Relaxed structures from a DFT study of the etch step (*N)2(*NH)SiF + HF(g) → (*N)2SiF2 + *NH2 (HF breaking the Si-N back bond (to *NH)) on amorphous Si3N4 with 4.3 NH2 and 4.3 NH per nm²

They can include metastable forms, forms that only their symmetry keeps from distorting, and reference structures, such as a clean host or a free molecule. Many lattices were held, and may come from another functional. Learned potentials proposed many of the starting structures, and made any amorphous part.

A slab (2 F, 27 H, 45 N and 31 Si atoms), relaxed in r2SCAN+rVV10 with the first 39 atoms held:
105
Lattice="10.7284 0 0 0.5929 10.8538 0 0 0 22.5" pbc="T T F"
H 2.188 4.547 6
H 5.754 2.33 6.18
H 10.494 4.261 6.169
H 3.997 7.335 6.398
H 6.981 8.052 6.418
H 3.483 2.948 6.589
H 6.258 10.457 6.727
H 5.228 4.859 6.786
Si 1.007 4.577 6.898
H 1.956 8.568 7.009
H 10.335 1.802 7.179
N 3.734 6.919 7.282
Si 5.192 1.868 7.478
N 3.711 2.662 7.536
N 8.811 6.255 7.483
H 2.967 10.382 7.474
N 5.474 0.144 7.553
H 8.732 0.884 7.606
H 11.187 8.916 7.608
N 0.959 6.191 7.706
Si 7.428 7.49 7.714
N 8.138 0.096 7.828
Si 4.791 5.75 7.882
Si 2.231 7.385 7.867
N 10.335 8.554 8.019
N 1.193 3.546 8.275
Si 10.277 6.88 8.401
N 3.258 10.443 8.433
Si 10.619 2.415 8.501
N 6.178 6.616 8.522
Si 6.697 0.455 8.707
N 6.376 2.136 8.839
Si 2.889 3.427 8.774
Si 9.291 9.658 8.783
Si 8.696 4.95 8.914
N 7.897 8.588 8.904
N 9.094 3.269 8.985
N 3.942 4.813 9.137
N 2.371 7.853 9.543
Si 2.206 0.774 9.623
N 0.485 1.081 9.589
Si 3.511 9.245 9.626
Si 7.537 3 9.775
N 9.825 5.938 9.775
N 7.281 4.707 9.914
N 3.062 2.23 10.006
N 5.034 8.671 10.08
Si 6.732 8.956 10.147
Si 6.474 6.21 10.217
N 7.022 10.667 10.304
N 9.584 10.425 10.409
Si 3.972 5.047 10.843
N 3.288 10.503 10.824
Si 10.516 0.116 10.967
Si 1.946 7.016 11.11
N 7.164 7.578 11.124
Si 7.729 0.429 11.239
N 8.11 2.149 11.172
N 2.341 5.299 11.283
N 5.065 6.255 11.254
Si 10.037 5.632 11.427
Si 3.64 2.38 11.646
N 4.657 3.704 11.62
Si 4.687 7.9 11.644
N 10.604 4.008 11.741
N 11.092 6.934 11.813
N 0.84 9.529 11.784
Si 9.523 2.679 12.165
N 3.019 7.931 12.153
N 10.505 1.238 12.318
Si 4.18 10.565 12.295
N 4.544 1.104 12.353
Si 1.493 4.202 12.393
N 8.657 5.764 12.414
H 5.175 3.921 12.461
N 2.217 2.617 12.604
N 5.216 9.223 12.646
Si 7.844 7.224 12.66
Si 10.613 8.357 12.664
N 7.282 0.266 12.924
Si 2.085 9.228 12.945
H 8.579 5.006 13.098
N 8.981 8.425 13.08
Si 1.258 1.333 13.281
H 8.59 9.335 13.319
Si 5.821 0.997 13.444
N 2.84 10.71 13.393
H 8.051 0.563 13.529
H 5.411 9.018 13.621
N 8.856 3.136 13.682
N 1.587 4.923 13.948
H 6.056 6.323 13.943
F 6.095 2.476 14.006
H 7.928 2.881 13.977
H 1.3 5.889 14.025
N 6.705 7.1 13.95
N 0.941 8.588 14.035
H 9.51 3.21 14.452
H 1.237 4.374 14.723
F 5.369 0.231 14.765
N 0.751 1.854 14.849
H 1.084 7.962 14.811
H 7.076 7.227 14.883
H 10.78 1.256 15.276
H 1.518 1.95 15.506

A slab (2 F, 27 H, 45 N and 31 Si atoms), relaxed in r2SCAN+rVV10 with the first 39 atoms held:
105
Lattice="10.7284 0 0 0.5929 10.8538 0 0 0 22.5" pbc="T T F"
H 2.188 4.547 6
H 5.754 2.33 6.18
H 10.494 4.261 6.169
H 3.997 7.335 6.398
H 6.981 8.052 6.418
H 3.483 2.948 6.589
H 6.258 10.457 6.727
H 5.228 4.859 6.786
Si 1.007 4.577 6.898
H 1.956 8.568 7.009
H 10.335 1.802 7.179
N 3.734 6.919 7.282
Si 5.192 1.868 7.478
N 3.711 2.662 7.536
N 8.811 6.255 7.483
H 2.967 10.382 7.474
N 5.474 0.144 7.553
H 8.732 0.884 7.606
H 11.187 8.916 7.608
N 0.959 6.191 7.706
Si 7.428 7.49 7.714
N 8.138 0.096 7.828
Si 4.791 5.75 7.882
Si 2.231 7.385 7.867
N 10.335 8.554 8.019
N 1.193 3.546 8.275
Si 10.277 6.88 8.401
N 3.258 10.443 8.433
Si 10.619 2.415 8.501
N 6.178 6.616 8.522
Si 6.697 0.455 8.707
N 6.376 2.136 8.839
Si 2.889 3.427 8.774
Si 9.291 9.658 8.783
Si 8.696 4.95 8.914
N 7.897 8.588 8.904
N 9.094 3.269 8.985
N 3.942 4.813 9.137
N 2.371 7.853 9.543
Si 2.253 0.793 9.617
N 0.53 1.142 9.574
Si 3.483 9.258 9.635
Si 7.499 3.039 9.815
N 9.806 5.957 9.782
N 7.266 4.74 9.872
N 3.078 2.262 9.994
N 4.976 8.631 10.028
Si 6.637 8.895 10.045
Si 6.427 6.2 10.218
N 9.628 10.519 10.321
N 7.087 10.52 10.362
Si 3.923 5.094 10.825
N 3.407 10.557 10.806
Si 10.507 0.269 10.908
Si 1.962 7.064 11.104
N 7.06 7.574 11.085
N 5.012 6.281 11.242
N 2.297 5.341 11.265
N 7.768 2.48 11.435
Si 10.035 5.737 11.445
Si 8.407 10.283 11.509
Si 3.634 2.447 11.622
N 4.632 3.791 11.647
Si 4.699 7.933 11.643
N 0.949 9.68 11.611
N 10.539 4.101 11.805
N 11.105 7.05 11.754
N 4.738 1.252 12.177
N 3.025 7.99 12.15
N 10.433 1.35 12.293
Si 9.416 2.807 12.286
Si 4.361 10.692 12.253
Si 6.421 1.753 12.407
Si 1.464 4.26 12.393
Si 10.621 8.565 12.423
N 8.941 8.842 12.373
N 8.707 5.98 12.485
N 2.204 2.679 12.569
H 4.919 4.095 12.573
Si 7.899 7.466 12.57
N 5.271 9.275 12.603
Si 2.127 9.363 12.844
N 7.302 0.349 12.916
Si 1.251 1.395 13.233
H 8.668 5.306 13.249
N 2.932 10.829 13.312
H 8.116 0.592 13.485
H 5.488 9.14 13.585
F 6.26 2.722 13.687
N 8.941 3.239 13.878
N 1.618 4.986 13.938
N 0.838 8.819 13.874
H 1.395 5.968 14.023
N 7.019 7.445 14.029
H 7.177 10.503 14.099
H 8.044 3.025 14.281
H 6.936 6.576 14.534
H 9.691 3.204 14.559
H 7.006 8.247 14.647
H 1.303 4.462 14.743
H 0.911 8.198 14.667
N 0.757 1.856 14.823
F 6.76 10.17 14.94
H 10.765 1.261 15.217
H 1.531 1.876 15.48

A slab (2 F, 27 H, 45 N and 31 Si atoms), relaxed in r2SCAN+rVV10 with the first 39 atoms held:
105
Lattice="10.7284 0 0 0.5929 10.8538 0 0 0 22.5" pbc="T T F"
H 2.188 4.547 6
H 5.754 2.33 6.18
H 10.494 4.261 6.169
H 3.997 7.335 6.398
H 6.981 8.052 6.418
H 3.483 2.948 6.589
H 6.258 10.457 6.727
H 5.228 4.859 6.786
Si 1.007 4.577 6.898
H 1.956 8.568 7.009
H 10.335 1.802 7.179
N 3.734 6.919 7.282
Si 5.192 1.868 7.478
N 3.711 2.662 7.536
N 8.811 6.255 7.483
H 2.967 10.382 7.474
N 5.474 0.144 7.553
H 8.732 0.884 7.606
H 11.187 8.916 7.608
N 0.959 6.191 7.706
Si 7.428 7.49 7.714
N 8.138 0.096 7.828
Si 4.791 5.75 7.882
Si 2.231 7.385 7.867
N 10.335 8.554 8.019
N 1.193 3.546 8.275
Si 10.277 6.88 8.401
N 3.258 10.443 8.433
Si 10.619 2.415 8.501
N 6.178 6.616 8.522
Si 6.697 0.455 8.707
N 6.376 2.136 8.839
Si 2.889 3.427 8.774
Si 9.291 9.658 8.783
Si 8.696 4.95 8.914
N 7.897 8.588 8.904
N 9.094 3.269 8.985
N 3.942 4.813 9.137
N 2.371 7.853 9.543
Si 2.26 0.797 9.617
N 0.54 1.145 9.565
Si 3.48 9.261 9.631
Si 7.5 3.027 9.825
N 9.799 5.963 9.781
N 7.274 4.737 9.894
N 3.075 2.27 10.005
N 4.978 8.631 10.005
Si 6.637 8.91 10.04
Si 6.426 6.199 10.219
N 7.097 10.528 10.344
N 9.643 10.54 10.311
Si 3.922 5.094 10.825
N 3.42 10.559 10.803
Si 10.525 0.281 10.908
Si 1.962 7.067 11.108
N 7.037 7.587 11.098
N 5.01 6.285 11.248
N 2.302 5.341 11.284
N 7.772 2.423 11.435
Si 10.027 5.751 11.442
Si 8.427 10.335 11.494
Si 3.634 2.458 11.636
N 4.646 3.792 11.633
Si 4.695 7.948 11.618
N 0.959 9.68 11.594
N 11.103 7.057 11.748
N 10.523 4.117 11.801
N 3.03 7.997 12.147
N 4.727 1.261 12.206
N 10.462 1.361 12.282
Si 9.425 2.791 12.297
Si 4.349 10.703 12.264
Si 6.422 1.746 12.438
Si 1.431 4.256 12.394
Si 10.629 8.581 12.414
N 8.949 8.871 12.356
H 4.986 4.085 12.543
N 8.721 6.024 12.505
Si 7.917 7.507 12.549
N 2.222 2.715 12.605
N 5.266 9.286 12.591
Si 2.126 9.375 12.841
N 7.33 0.369 12.924
H 8.575 5.287 13.199
Si 1.26 1.421 13.289
N 2.924 10.836 13.308
H 5.598 9.074 13.528
H 7.441 10.545 13.514
F 6.264 2.748 13.687
N 8.939 3.353 13.847
N 0.841 8.821 13.859
N 1.35 4.902 14.002
N 7.059 7.644 14.05
H 0.957 5.834 14.072
H 8.432 0.493 14.231
H 8.27 2.837 14.401
H 9.751 3.565 14.418
H 6.61 6.804 14.397
H 2.229 4.888 14.509
H 0.9 8.245 14.684
H 7.612 8.043 14.801
N 0.814 1.824 14.868
F 8.8 0.481 15.121
H 1.037 2.735 15.236
H 10.713 1.413 15.275

A slab (2 F, 27 H, 45 N and 31 Si atoms), relaxed in r2SCAN+rVV10 with the first 39 atoms held:
105
Lattice="10.7284 0 0 0.5929 10.8538 0 0 0 22.5" pbc="T T F"
H 2.188 4.547 6
H 5.754 2.33 6.18
H 10.494 4.261 6.169
H 3.997 7.335 6.398
H 6.981 8.052 6.418
H 3.483 2.948 6.589
H 6.258 10.457 6.727
H 5.228 4.859 6.786
Si 1.007 4.577 6.898
H 1.956 8.568 7.009
H 10.335 1.802 7.179
N 3.734 6.919 7.282
Si 5.192 1.868 7.478
N 3.711 2.662 7.536
N 8.811 6.255 7.483
H 2.967 10.382 7.474
N 5.474 0.144 7.553
H 8.732 0.884 7.606
H 11.187 8.916 7.608
N 0.959 6.191 7.706
Si 7.428 7.49 7.714
N 8.138 0.096 7.828
Si 4.791 5.75 7.882
Si 2.231 7.385 7.867
N 10.335 8.554 8.019
N 1.193 3.546 8.275
Si 10.277 6.88 8.401
N 3.258 10.443 8.433
Si 10.619 2.415 8.501
N 6.178 6.616 8.522
Si 6.697 0.455 8.707
N 6.376 2.136 8.839
Si 2.889 3.427 8.774
Si 9.291 9.658 8.783
Si 8.696 4.95 8.914
N 7.897 8.588 8.904
N 9.094 3.269 8.985
N 3.942 4.813 9.137
N 2.371 7.853 9.543
Si 2.258 0.794 9.618
N 0.536 1.14 9.568
Si 3.483 9.26 9.631
Si 7.494 3.036 9.818
N 9.804 5.958 9.785
N 7.271 4.741 9.886
N 3.079 2.264 9.998
N 4.978 8.629 10.004
Si 6.638 8.914 10.042
Si 6.426 6.203 10.217
N 7.104 10.531 10.346
N 9.643 10.514 10.316
Si 3.92 5.096 10.825
N 3.415 10.556 10.807
Si 10.518 0.27 10.905
Si 1.961 7.067 11.102
N 7.042 7.588 11.098
N 5.012 6.284 11.247
N 2.294 5.342 11.264
N 7.755 2.451 11.432
Si 10.034 5.738 11.449
Si 8.431 10.312 11.514
Si 3.633 2.453 11.626
N 4.633 3.796 11.646
Si 4.696 7.946 11.62
N 0.957 9.683 11.617
N 10.529 4.103 11.816
N 11.106 7.051 11.756
N 3.029 7.995 12.143
N 4.729 1.261 12.196
N 10.454 1.359 12.275
Si 9.413 2.785 12.289
Si 4.36 10.699 12.263
Si 6.435 1.707 12.414
Si 1.458 4.261 12.394
Si 10.634 8.569 12.428
N 8.956 8.851 12.382
N 8.716 6.006 12.5
N 2.209 2.689 12.578
H 4.929 4.098 12.568
Si 7.917 7.492 12.551
N 5.262 9.282 12.587
Si 2.136 9.366 12.846
N 7.368 0.378 12.888
Si 1.248 1.4 13.232
H 8.593 5.29 13.217
N 2.931 10.837 13.315
H 5.694 9.112 13.49
F 6.239 2.668 13.732
H 7.783 10.68 13.716
N 8.934 3.292 13.864
N 1.614 4.984 13.944
N 0.855 8.807 13.879
H 1.324 5.947 14.047
N 7.035 7.616 14.035
H 8.203 2.793 14.35
H 6.509 6.805 14.34
H 9.738 3.389 14.477
H 0.951 8.16 14.649
H 1.342 4.427 14.744
N 0.74 1.847 14.82
H 7.562 7.978 14.821
H 5.561 1.549 14.928
H 10.669 1.318 15.153
F 5.459 0.749 15.399
H 1.479 1.766 15.511

A slab (2 F, 27 H, 45 N and 31 Si atoms), relaxed in r2SCAN+rVV10 with the first 39 atoms held:
105
Lattice="10.7284 0 0 0.5929 10.8538 0 0 0 22.5" pbc="T T F"
H 2.188 4.547 6
H 5.754 2.33 6.18
H 10.494 4.261 6.169
H 3.997 7.335 6.398
H 6.981 8.052 6.418
H 3.483 2.948 6.589
H 6.258 10.457 6.727
H 5.228 4.859 6.786
Si 1.007 4.577 6.898
H 1.956 8.568 7.009
H 10.335 1.802 7.179
N 3.734 6.919 7.282
Si 5.192 1.868 7.478
N 3.711 2.662 7.536
N 8.811 6.255 7.483
H 2.967 10.382 7.474
N 5.474 0.144 7.553
H 8.732 0.884 7.606
H 11.187 8.916 7.608
N 0.959 6.191 7.706
Si 7.428 7.49 7.714
N 8.138 0.096 7.828
Si 4.791 5.75 7.882
Si 2.231 7.385 7.867
N 10.335 8.554 8.019
N 1.193 3.546 8.275
Si 10.277 6.88 8.401
N 3.258 10.443 8.433
Si 10.619 2.415 8.501
N 6.178 6.616 8.522
Si 6.697 0.455 8.707
N 6.376 2.136 8.839
Si 2.889 3.427 8.774
Si 9.291 9.658 8.783
Si 8.696 4.95 8.914
N 7.897 8.588 8.904
N 9.094 3.269 8.985
N 3.942 4.813 9.137
N 2.371 7.853 9.543
Si 2.259 0.796 9.616
N 0.538 1.145 9.569
Si 3.479 9.261 9.631
Si 7.498 3.029 9.822
N 9.801 5.961 9.783
N 7.272 4.737 9.891
N 3.081 2.264 9.997
N 4.977 8.633 10.006
Si 6.636 8.908 10.039
Si 6.424 6.199 10.219
N 7.097 10.527 10.344
N 9.641 10.536 10.313
Si 3.917 5.095 10.826
N 3.412 10.558 10.806
Si 10.518 0.282 10.909
Si 1.96 7.07 11.103
N 7.037 7.586 11.098
N 5.009 6.284 11.244
N 2.292 5.346 11.266
N 7.764 2.431 11.435
Si 10.035 5.747 11.448
Si 8.424 10.33 11.496
Si 3.626 2.452 11.631
N 4.628 3.794 11.648
Si 4.694 7.945 11.617
N 0.956 9.69 11.609
N 11.103 7.064 11.746
N 10.532 4.112 11.806
N 3.029 8 12.143
N 4.724 1.259 12.201
N 10.438 1.364 12.283
Si 9.415 2.804 12.291
Si 4.35 10.7 12.261
Si 6.414 1.748 12.433
Si 1.457 4.263 12.396
Si 10.628 8.58 12.421
N 8.948 8.87 12.363
N 8.722 6.02 12.504
Si 7.918 7.502 12.549
N 2.199 2.686 12.575
H 4.922 4.092 12.573
N 5.266 9.284 12.59
Si 2.128 9.37 12.848
N 7.32 0.367 12.922
H 8.604 5.3 13.22
Si 1.239 1.404 13.251
N 2.929 10.836 13.319
H 5.612 9.07 13.522
H 7.417 10.539 13.497
F 6.252 2.738 13.691
N 8.929 3.333 13.853
N 1.613 4.988 13.942
N 0.845 8.812 13.867
H 1.349 5.958 14.045
N 7.052 7.641 14.045
H 8.392 0.494 14.218
H 8.169 2.878 14.337
H 6.566 6.813 14.371
H 9.728 3.384 14.48
H 1.338 4.438 14.746
H 0.909 8.214 14.677
N 0.711 1.847 14.821
H 7.608 8.009 14.808
F 8.777 0.48 15.106
H 10.606 1.349 15.128
H 1.423 1.783 15.539

A slab (2 F, 27 H, 45 N and 31 Si atoms), relaxed in r2SCAN+rVV10 with the first 39 atoms held:
105
Lattice="10.7284 0 0 0.5929 10.8538 0 0 0 22.5" pbc="T T F"
H 2.188 4.547 6
H 5.754 2.33 6.18
H 10.494 4.26 6.169
H 3.997 7.335 6.398
H 6.981 8.052 6.418
H 3.483 2.948 6.589
H 6.258 10.457 6.727
H 5.228 4.858 6.786
Si 1.007 4.578 6.898
H 1.956 8.568 7.009
H 10.335 1.802 7.178
N 3.734 6.919 7.282
Si 5.192 1.868 7.478
N 3.711 2.662 7.536
N 8.811 6.255 7.483
H 2.967 10.382 7.474
N 5.474 0.144 7.553
H 8.732 0.884 7.606
H 11.187 8.916 7.608
N 0.959 6.191 7.706
Si 7.428 7.49 7.714
N 8.138 0.096 7.828
Si 4.791 5.75 7.882
Si 2.231 7.385 7.867
N 10.335 8.554 8.019
N 1.193 3.546 8.276
Si 10.277 6.88 8.401
N 3.258 10.443 8.433
Si 10.619 2.415 8.501
N 6.178 6.616 8.522
Si 6.696 0.455 8.708
N 6.376 2.136 8.84
Si 2.89 3.427 8.774
Si 9.291 9.658 8.783
Si 8.696 4.95 8.914
N 7.897 8.588 8.904
N 9.094 3.269 8.985
N 3.942 4.813 9.137
N 2.371 7.853 9.543
Si 2.259 0.79 9.61
N 0.547 1.153 9.559
Si 3.493 9.266 9.643
Si 7.503 3.023 9.831
N 9.797 5.966 9.782
N 7.262 4.738 9.88
N 3.052 2.279 9.994
N 4.989 8.629 9.978
Si 6.641 8.937 10.044
Si 6.416 6.203 10.215
N 9.646 10.566 10.279
N 7.108 10.544 10.366
Si 3.919 5.093 10.804
N 3.467 10.588 10.807
Si 10.514 0.294 10.888
Si 2.011 7.061 11.104
N 6.944 7.611 11.141
N 4.994 6.267 11.223
N 2.317 5.317 11.286
Si 10.045 5.75 11.443
N 7.679 2.508 11.504
Si 8.451 10.353 11.499
Si 3.502 2.421 11.634
Si 4.774 7.96 11.617
N 0.989 9.7 11.557
N 0.432 7.028 11.747
N 4.563 3.774 11.766
N 10.512 4.115 11.812
N 3.075 8.012 12.122
N 4.713 1.388 12.219
N 9.01 8.78 12.185
N 10.434 1.382 12.258
Si 9.379 2.809 12.318
Si 10.674 8.565 12.35
Si 4.422 10.771 12.279
Si 1.415 4.283 12.412
Si 6.093 2.699 12.467
N 8.734 6.02 12.484
Si 7.947 7.503 12.522
N 2.139 2.715 12.607
N 5.261 9.325 12.6
H 4.436 4.238 12.676
Si 2.169 9.393 12.799
N 7.71 0.117 13.058
F 6.468 4.213 13.072
Si 1.206 1.394 13.239
H 8.535 5.282 13.157
N 2.339 0.018 13.292
H 7.464 1.005 13.434
H 5.92 9.224 13.365
N 0.861 8.839 13.82
H 8.724 10.381 13.756
N 8.955 3.27 13.91
F 6.293 2.147 14.003
N 1.598 5.008 13.957
N 7.114 7.696 14.022
H 1.297 5.967 14.063
H 6.575 6.9 14.345
H 8.096 2.988 14.357
H 9.731 3.271 14.562
H 0.96 8.183 14.583
N 0.697 1.798 14.84
H 1.324 4.449 14.755
H 7.672 8.047 14.79
H 10.613 1.273 15.147
H 1.43 1.672 15.529
